Relaxed crystal structures

MoO(PO4) (P4/n), relaxed in r2SCAN+U+rVV10:
{"group": "P4/n", "origin": 2, "cell": {"a": 6.181, "c": 4.16}, "sites": [["Mo", "2c", 0.25, 0.25, 0.3081], ["P", "2a", 0.25, 0.75, 0], ["O", "2c", 0.25, 0.25, 0.713], ["O", "8g", 0.0578, 0.6863, 0.7879]]}

LiMoO2 (R-3m), relaxed in r2SCAN+U+rVV10:
{"group": "R-3m", "cell": {"a": 3.039, "c": 14.973}, "sites": [["Li", "3a", 0, 0, 0], ["Mo", "3b", 0, 0, 0.5], ["O", "6c", 0, 0, 0.2484]]}

LaMoO3 (Pnma), relaxed in r2SCAN+U+rVV10:
{"group": "Pnma", "cell": {"a": 5.845, "b": 8.073, "c": 5.655}, "sites": [["La", "4c", 0.0517, 0.25, 0.9873], ["Mo", "4b", 0, 0, 0.5], ["O", "4c", 0.4624, 0.25, 0.1023], ["O", "8d", 0.2982, 0.0529, 0.6984]]}

LiMoO2 (Fd-3m), relaxed in r2SCAN+U+rVV10:
{"group": "Fd-3m", "origin": 2, "cell": {"a": 8.638}, "sites": [["Li", "16c", 0, 0, 0], ["Mo", "16d", 0.5, 0.5, 0.5], ["O", "32e", 0.2521, 0.2521, 0.2521]]}

LiMoO2 (Fd-3m), relaxed in r2SCAN+U+rVV10:
{"group": "Fd-3m", "origin": 2, "cell": {"a": 8.795}, "sites": [["Li", "16c", 0, 0, 0], ["Mo", "16d", 0.5, 0.5, 0.5], ["O", "32e", 0.2561, 0.2561, 0.2561]]}

AlMoO3 (R-3), relaxed in r2SCAN+U+rVV10:
{"group": "R-3", "cell": {"a": 4.935, "c": 14.343}, "sites": [["Mo", "6c", 0, 0, 0.3464], ["Al", "6c", 0, 0, 0.1522], ["O", "18f", 0.3173, 0.0216, 0.2411]]}

GaMoO3 (R-3), relaxed in r2SCAN+U+rVV10:
{"group": "R-3", "cell": {"a": 5.08, "c": 14.414}, "sites": [["Mo", "6c", 0, 0, 0.3465], ["Ga", "6c", 0, 0, 0.1474], ["O", "18f", 0.3118, 0.0135, 0.2441]]}

GaMoO3 (P-1), relaxed in r2SCAN:
{"group": "P-1", "cell": {"a": 5.758, "b": 5.776, "c": 5.651, "alpha": 51.36, "beta": 50.16, "gamma": 51.63}, "sites": [["Mo", "2i", 0.3418, 0.3578, 0.3265], ["Ga", "2i", 0.1481, 0.1514, 0.1473], ["O", "2i", 0.5569, 0.9394, 0.2425], ["O", "2i", 0.2357, 0.5529, 0.9316], ["O", "2i", 0.941, 0.2303, 0.5616]]}

Li2MoO3 (P-1), relaxed in r2SCAN+U+rVV10:
{"group": "P-1", "cell": {"a": 5.115, "b": 5.117, "c": 5.165, "alpha": 71.03, "beta": 79.84, "gamma": 60.2}, "sites": [["Li", "1a", 0, 0, 0], ["Li", "1g", 0, 0.5, 0.5], ["Li", "2i", 0.3116, 0.3446, 0.0085], ["Mo", "2i", 0.3278, 0.8238, 0.4987], ["O", "2i", 0.0081, 0.7563, 0.7468], ["O", "2i", 0.3362, 0.5922, 0.2538], ["O", "2i", 0.3436, 0.081, 0.7235]]}

GaMoO3 (C2/m), relaxed in r2SCAN+U+rVV10:
{"group": "C2/m", "cell": {"a": 12.838, "b": 3.141, "c": 6.013, "beta": 101.15}, "sites": [["Ga", "4i", 0.0882, 0, 0.7998], ["Mo", "4i", 0.1569, 0.5, 0.3222], ["O", "4i", 0.1578, 0, 0.0933], ["O", "4i", 0.1721, 0, 0.5783], ["O", "4i", 0.9887, 0.5, 0.2522]]}

GaMoO3 (R32), relaxed in r2SCAN+U+rVV10:
{"group": "R32", "cell": {"a": 5.066, "c": 28.933}, "sites": [["Mo", "6c", 0, 0, 0.0507], ["Ga", "6c", 0, 0, 0.1939], ["Mo", "6c", 0, 0, 0.2938], ["Ga", "6c", 0, 0, 0.4517], ["O", "9d", 0.6896, 0, 0], ["O", "9e", 0.695, 0, 0.5], ["O", "18f", 0.3007, -0.0114, 0.2433]]}
